Relaxed structures from a DFT study of a regular Si atom (as a self-trapping site) near the interface of monoclinic HfO2(001) on amorphous SiO2

They can include metastable forms and reference structures, such as a clean host or a free molecule. Learned potentials proposed many of the starting structures, and made any amorphous part.

A periodic cell (Hf100O356Si78, charge +1, net moment 1 μB), relaxed in HSE06:
534
Lattice="11.5873 11.5557 0 -11.3424 11.5557 0 0 0 26.6217" pbc="T T T"
O -0.966 1.833 0.109
O 0.532 4.082 0.056
O 2.883 8.647 0.101
O -3.522 8.832 0.102
O 7.943 8.839 0.109
O -8.011 11.325 0.092
O 3.457 11.325 0.107
O -0.841 13.386 0.11
O 0.655 15.635 0.056
O 3.003 20.199 0.091
O 1.189 6.74 0.222
O 1.306 18.292 0.213
O -5.19 15.707 0.311
O 6.28 15.708 0.316
O -1.829 5.299 0.524
O 0.594 9.309 0.524
O -8.556 13.854 0.515
O 2.909 13.853 0.523
O -1.704 16.85 0.529
O 0.714 20.863 0.51
O -3.883 11.812 0.624
O 7.581 11.815 0.624
Hf -5.772 11.403 0.665
Hf 5.692 11.405 0.675
O -6.006 7.013 0.76
O 5.458 7.017 0.762
Hf 3.549 6.783 0.946
Hf 3.671 18.338 0.943
Hf -1.464 9.014 0.973
Hf -1.341 20.571 0.97
Hf 0.787 2.233 1.22
Hf 0.91 13.787 1.224
Hf -3.587 16.045 1.246
Hf -3.705 4.488 1.252
Hf -2.215 12.345 1.407
Hf 9.249 12.346 1.407
Hf -6.621 14.748 1.386
Hf 4.849 14.75 1.394
Hf -9.058 10.099 1.548
Hf 0.13 5.588 1.586
Hf 2.408 10.098 1.564
Hf 0.252 17.142 1.582
Hf -4.643 7.995 1.672
Hf 6.821 7.999 1.676
O 3.612 4.905 1.764
O -10.147 11.871 1.781
O 1.319 11.869 1.791
O -3.033 14.242 1.815
O 8.434 14.242 1.822
O 3.737 16.459 1.764
O -5.616 9.731 1.883
O 5.847 9.734 1.894
O -0.834 7.354 2.013
O -0.713 18.91 2.007
O -1.334 10.692 2.407
O 10.127 10.692 2.402
O -5.873 13.008 2.362
O 5.592 13.006 2.371
O 0.907 3.777 2.544
O -3.719 6.169 2.467
O 1.031 15.332 2.546
O -3.599 17.725 2.463
O -8.182 8.356 2.567
O 3.282 8.353 2.58
O -0.642 1.746 2.74
O -2.848 8.67 2.717
O 8.616 8.67 2.722
O -0.52 13.303 2.741
O 1.667 6.27 2.839
O -7.613 10.961 2.786
O 3.851 10.96 2.804
O -5.039 15.577 2.827
O 6.426 15.576 2.831
O 1.794 17.825 2.827
O -1.14 5.116 3.233
O -7.802 14.407 3.227
O 3.666 14.409 3.237
O -1.017 16.672 3.229
O 1.253 9.738 3.294
O -3.196 12.114 3.286
O 8.266 12.113 3.288
O 1.368 21.291 3.268
O -5.575 7.582 3.491
O 5.889 7.582 3.495
Hf -11.13 11.553 3.649
Hf 2.619 4.615 3.693
Hf -1.972 6.969 3.708
Hf -6.63 9.347 3.741
Hf 0.336 11.557 3.658
Hf -4.197 13.845 3.68
Hf 7.265 13.844 3.687
Hf 2.742 16.175 3.694
Hf -1.849 18.523 3.705
Hf 4.833 9.345 3.753
Hf -7.371 12.607 4.024
Hf 4.09 12.61 4.035
Hf 1.767 7.928 4.143
Hf -2.798 10.3 4.097
Hf 8.663 10.3 4.098
Hf 1.89 19.488 4.125
Hf -0.61 3.35 4.154
Hf -5.151 5.691 4.173
Hf -0.485 14.91 4.153
Hf -5.026 17.245 4.169
O -9.406 12.342 4.412
O 2.057 12.347 4.422
O -2.611 3.037 4.513
O 4.321 5.391 4.481
O -4.809 10.033 4.454
O 6.651 10.032 4.466
O -2.488 14.596 4.508
O 4.442 16.947 4.481
O -0.24 7.562 4.578
O -0.119 19.114 4.568
O 10.541 10.553 5.048
O -5.481 12.871 5.034
O 5.981 12.869 5.043
O 1.301 3.634 5.103
O -3.249 5.929 5.121
O -0.917 10.548 5.059
O 1.426 15.19 5.106
O -3.129 17.488 5.117
O -7.824 8.248 5.158
O 3.643 8.248 5.173
O -0.313 1.464 5.338
O -7.086 10.717 5.348
O -0.192 13.022 5.338
O 2.067 6.068 5.425
O -2.516 8.383 5.369
O 4.373 10.712 5.37
O -4.739 15.333 5.385
O 6.724 15.332 5.389
O 2.187 17.63 5.416
O -2.393 19.939 5.375
O -3.183 11.297 5.925
O 8.278 11.296 5.93
O -7.746 13.599 5.901
O 3.716 13.593 5.916
O 1.484 20.528 5.916
O -0.969 4.378 5.966
O 1.37 8.947 5.967
O -0.847 15.943 5.955
O -5.509 6.588 6.053
O 5.956 6.59 6.053
Hf 1.596 1.731 6.275
Hf -2.987 4.055 6.344
Hf -0.619 8.62 6.345
Hf -5.181 10.957 6.288
Hf 6.282 10.963 6.298
Hf 1.714 13.296 6.284
Hf -2.861 15.614 6.338
Hf -0.489 20.175 6.336
Hf 3.934 6.354 6.366
Hf 4.05 17.912 6.372
Hf -8.358 9.65 6.739
Hf -1.439 11.977 6.708
Hf 10.024 11.974 6.708
Hf -6.019 14.297 6.706
Hf 5.439 14.31 6.718
Hf 0.766 5.056 6.784
Hf -3.766 7.345 6.786
Hf 3.112 9.655 6.763
Hf 0.893 16.623 6.785
Hf -3.644 18.906 6.786
O -9.327 11.441 7.043
O 4.362 4.524 7.14
O -4.754 9.118 7.096
O 6.702 9.12 7.111
O 2.12 11.431 7.05
O -2.373 13.796 7.134
O 9.091 13.791 7.135
O 4.481 16.087 7.141
O -0.148 6.849 7.245
O -0.031 18.414 7.239
O -0.468 21.831 7.646
O 1.652 3.349 7.711
O -0.581 10.28 7.662
O -5.133 12.6 7.656
O 6.327 12.606 7.666
O 1.768 14.914 7.717
O -2.889 5.652 7.775
O 3.991 7.946 7.779
O -7.464 7.956 7.766
O -2.785 17.214 7.769
O 0.104 1.283 7.948
O -6.679 10.514 7.929
O 0.221 12.852 7.949
O 2.448 5.907 8.044
O -2.107 8.197 8.02
O 4.783 10.517 7.951
O -4.327 15.18 7.992
O 7.143 15.18 7.995
O 2.568 17.471 8.041
O -1.994 19.747 8.034
O -2.516 11.644 8.511
O 8.953 11.64 8.522
O -7.056 13.975 8.539
O 4.407 13.993 8.546
O 2.126 20.846 8.503
O -0.292 4.704 8.645
O 2.046 9.312 8.606
O -0.201 16.264 8.614
O -4.791 7.035 8.684
O 6.652 7.035 8.689
Hf -5.798 8.801 8.933
Hf 5.668 8.806 8.942
Hf -10.379 11.097 8.868
Hf 1.081 11.13 8.878
Hf -3.434 13.428 8.895
Hf 8.034 13.428 8.9
Hf 3.328 4.179 8.951
Hf 3.44 15.764 8.971
Hf -1.232 6.511 9.062
Hf -1.115 18.07 9.066
Hf -2.097 9.838 9.347
Hf -6.638 12.136 9.283
Hf 4.824 12.165 9.286
Hf 0.159 2.869 9.368
Hf -4.363 5.203 9.436
Hf 2.477 7.499 9.427
Hf 9.384 9.829 9.351
Hf 0.272 14.458 9.37
Hf -4.25 16.759 9.424
Hf 2.609 19.105 9.452
O 7.392 9.548 9.723
O -4.078 9.559 9.709
O -8.631 11.782 9.67
O 2.823 11.847 9.651
O -1.824 2.446 9.867
O 0.509 7.132 9.943
O -1.714 13.985 9.884
O 5.216 16.446 9.857
O -6.271 16.463 9.868
O 0.646 18.651 9.927
O -0.203 10.122 10.231
O -0.085 21.674 10.203
O 2.046 3.128 10.291
O -4.76 12.403 10.252
O 6.709 12.405 10.262
O 2.132 14.733 10.309
O -2.492 5.38 10.407
O -7.039 7.734 10.39
O 4.382 7.739 10.421
O -2.397 16.934 10.387
O 0.468 0.969 10.54
O -6.324 10.223 10.512
O 5.153 10.225 10.527
O 0.583 12.551 10.543
O 7.466 14.849 10.533
O -4.021 14.853 10.527
O 2.782 5.584 10.64
O 2.954 17.15 10.638
O -1.828 7.945 10.698
O -1.655 19.468 10.735
O -2.5 10.973 11.119
O 8.978 10.957 11.132
O -7.028 13.153 11.08
O 4.442 13.171 11.079
O 2.238 20.373 11.113
O 2.088 8.794 11.184
O -0.105 15.432 11.248
O -0.176 3.791 11.291
O -4.758 6.109 11.508
Hf -9.018 12.709 11.524
Hf 2.44 12.776 11.521
O -4.639 17.673 11.533
Hf -2.233 3.624 11.59
Hf 4.711 5.934 11.628
Hf -4.406 10.472 11.589
Hf 7.084 10.479 11.594
Hf -2.141 15.199 11.583
Hf 4.822 17.468 11.624
Hf -0.005 8.373 11.689
Hf 0.237 19.795 11.714
Hf 10.761 11.523 11.836
Hf -0.739 11.606 11.84
Hf -5.221 13.761 11.785
Hf 6.255 13.768 11.8
Hf -7.598 9.432 11.899
Hf 1.622 4.478 11.978
Hf 3.953 9.489 11.959
Hf 1.661 16.147 12.034
O 2.981 11.096 12.28
Hf -3.089 7.036 12.364
O -3.963 8.76 12.352
O 7.495 8.768 12.366
O -8.431 11.102 12.358
Hf -2.939 18.599 12.396
O -6.386 15.4 12.5
O 5.138 15.424 12.494
O 1.558 7.35 12.608
O 1.583 18.408 12.577
O -0.52 9.922 12.746
O -0.333 21.382 12.711
O -1.726 13.24 12.812
O 9.768 13.197 12.806
O 2.665 14.45 12.843
O 2.534 2.839 12.874
O -4.144 12.242 12.871
O 7.329 12.244 12.885
O -7.459 7.673 12.998
O -3.76 14.645 13.039
O 7.764 14.642 13.036
O -2.037 4.953 13.07
O -1.009 7.159 13.136
O 4.13 7.744 13.071
O -5.994 10.488 13.084
O 5.45 10.544 13.095
O -10.637 12.188 13.144
O -2.013 16.509 13.086
O 3.212 5.491 13.203
O 0.809 12.239 13.157
O -0.863 18.622 13.175
O 3.398 16.918 13.281
O 0.598 5.106 13.516
Si 4.111 14.693 13.55
Si 2.786 6.996 13.63
O -6.566 13.118 13.628
O 4.905 13.181 13.598
Si -7.342 14.596 13.562
Si 2.834 18.414 13.598
Si -3.121 13.285 13.653
Si 8.381 13.271 13.653
O 0.573 16.321 13.65
Si -0.843 5.682 13.892
Si -0.771 17.134 13.941
O -3.39 6.912 14.343
O 1.591 9.876 14.295
Si -6.294 11.564 14.252
Si 5.16 11.651 14.252
O 1.725 21.355 14.267
O -3.27 18.505 14.368
Si -10.625 11.264 14.464
Si 0.812 11.329 14.489
O -7.464 15.111 15.037
O 2.353 7.463 15.113
O -7.515 10.989 15.093
O 10.802 11.018 15.065
O -0.68 11.053 15.106
O 3.909 11.098 15.061
O 4.007 15.063 15.073
O 2.422 18.945 15.069
O -3.165 13.26 15.271
O 8.323 13.254 15.274
O -5.185 11.782 15.39
O 6.261 11.832 15.397
O -0.96 5.402 15.484
O -2.477 9.087 15.525
O -0.95 16.93 15.537
Si 1.727 20.336 15.54
Si 1.624 8.852 15.561
O 8.961 9.121 15.565
O -9.796 11.952 15.694
O 1.634 12.027 15.72
Si -3.222 7.648 15.752
Si -3.114 19.229 15.783
O 0.179 20.188 15.949
O 0.082 8.666 15.972
Si -1.115 9.777 16.019
Si -0.986 21.328 16.016
Si -4.465 12.941 16.24
Si 7.017 12.969 16.247
Si -8.555 11.097 16.308
Si 2.897 11.189 16.305
O -4.667 7.855 16.417
O 6.771 7.865 16.425
O -5.381 14.279 16.419
O 6.131 14.325 16.439
Si -6.762 15.139 16.485
Si 4.737 15.169 16.497
O -9.029 9.581 16.688
O 2.454 9.666 16.699
O 4.902 16.751 16.75
O 4.762 5.152 16.788
O -2.409 6.85 16.931
Si -1.164 5.834 17.035
O -2.309 18.451 16.982
Si -1.09 17.4 17.077
O -1.281 10.289 17.522
O 10.248 10.321 17.511
O -7.846 14.506 17.485
O 0.178 6.565 17.557
O -6.869 7.734 17.648
O -7.924 11.86 17.566
O 3.557 11.944 17.552
O 3.679 14.582 17.553
O 0.278 18.111 17.56
O 4.576 7.712 17.656
O -4.141 12.349 17.704
O 7.326 12.35 17.704
Si -5.353 8.32 17.787
Si 6.081 8.329 17.792
Si 4.207 6.154 17.94
O -5.099 9.902 17.879
O 6.31 9.916 17.867
Si 4.328 17.733 17.912
O 2.632 5.997 18.145
O 2.749 17.583 18.103
O -1.407 4.659 18.166
O -1.328 16.237 18.221
Si -8.274 13.231 18.364
Si 3.218 13.293 18.391
O 1.496 1.676 18.689
Si -4.422 11.098 18.729
Si 7.028 11.092 18.715
O 1.644 13.302 18.708
Si 1.208 6.375 18.779
Si 1.327 17.926 18.765
Si -1.4 10.598 19.087
Si 10.06 10.584 19.079
O -4.794 7.685 19.182
O 6.653 7.716 19.192
O 5.093 17.228 19.238
O 4.995 5.67 19.26
O -2.989 10.738 19.408
O 8.462 10.688 19.364
O -0.57 11.937 19.409
O 10.85 11.931 19.458
O 1.322 7.728 19.629
O 1.443 19.272 19.628
Si -0.746 4.375 19.657
O 0.652 5.188 19.718
O -7.367 13.293 19.679
O 4.112 13.304 19.715
Si -0.625 15.937 19.685
O 0.788 16.729 19.707
Si 0.382 1.46 19.849
Si 0.52 13.035 19.847
O -0.715 9.406 19.945
O -5.525 11.392 19.865
O 5.948 11.395 19.871
O -0.6 20.94 19.929
O -0.434 2.835 19.974
Si -5.326 6.427 20.045
O -0.325 14.391 19.994
Si 6.152 6.45 20.061
O -4.101 5.431 20.31
O -3.948 17.031 20.325
Si 0.73 8.926 20.507
O -9.65 10.125 20.456
O 1.827 10.127 20.462
Si 0.846 20.473 20.499
Si 4.949 12.347 20.699
Si -6.528 12.352 20.68
O -1.684 4.858 20.884
O -1.539 16.426 20.93
O -10.162 12.556 21.202
O 1.309 12.557 21.2
Si -3.14 5.004 21.534
O -6.003 6.819 21.473
O 5.468 6.837 21.487
O -7.668 11.556 21.547
O -5.512 13.283 21.504
O 5.97 13.261 21.535
Si -9.27 11.238 21.584
Si 2.201 11.241 21.59
O 3.804 11.551 21.56
Si -3.006 16.575 21.553
O 5.356 15.746 21.99
O -6.112 15.763 21.984
O 0.562 8.478 22.058
O 7.881 15.145 22.146
O -3.591 15.154 22.137
O 0.675 20.032 22.052
Si -5.092 14.565 22.366
Si 6.381 14.555 22.382
Si 5.037 5.709 22.565
Si 5.161 17.253 22.56
O -3.166 6.187 22.666
O -3.039 17.744 22.697
O -9.746 10.605 23.021
O 1.718 10.612 23.026
O 3.545 5.829 23.107
O 3.67 17.375 23.103
Si 0.756 9.333 23.414
Si 0.874 20.885 23.408
O -5.456 5.842 23.844
O -5.282 14.033 23.894
O 6.191 14.037 23.914
O -5.339 17.397 23.854
Si -4.059 6.607 23.969
O -0.681 9.805 23.958
Si -3.944 18.161 23.99
O -0.56 21.364 23.955
O -4.333 8.169 24.238
O 7.125 8.168 24.255
O -1.198 12.248 24.338
O 10.261 12.251 24.335
O -0.227 2.981 24.421
O 1.715 4.667 24.364
O -0.097 14.531 24.422
O 1.832 16.231 24.364
O -3.176 10.411 24.496
O 8.287 10.41 24.497
Si 3.222 5.171 24.558
O 1.345 8.412 24.605
O -7.81 12.987 24.588
O 3.66 12.982 24.598
Si 3.343 16.726 24.557
O 1.463 19.96 24.595
O -0.742 5.499 24.762
Si -1.65 10.76 24.804
Si 9.813 10.761 24.802
O -0.632 17.045 24.763
Si -6.531 13.985 24.895
Si 4.935 13.986 24.905
O -7.197 15.443 24.933
O 4.262 15.441 24.937
Si 0.338 4.352 25.067
Si 0.458 15.907 25.067
Si -0.368 1.609 25.211
Si -0.24 13.161 25.213
O -3.306 6.028 25.285
Si -4.181 9.407 25.285
Si 7.282 9.412 25.293
O -3.196 17.58 25.31
O 3.448 6.213 25.712
O -5.511 10.192 25.709
O 5.952 10.195 25.717
O -10.209 12.635 25.683
O 1.26 12.631 25.69
O 3.572 17.77 25.708
Si -1.774 6.209 25.773
Si -1.657 17.761 25.778
O -1.312 7.712 26.018
Si 2.897 12.65 25.99
Si -8.572 12.652 25.98
O -1.198 19.266 26.014
Si 1.386 8.219 26.201
Si 1.506 19.77 26.191
O -1.489 10.758 26.423
O 9.975 10.76 26.421
O -6.129 13.381 26.366
O 5.334 13.384 26.378
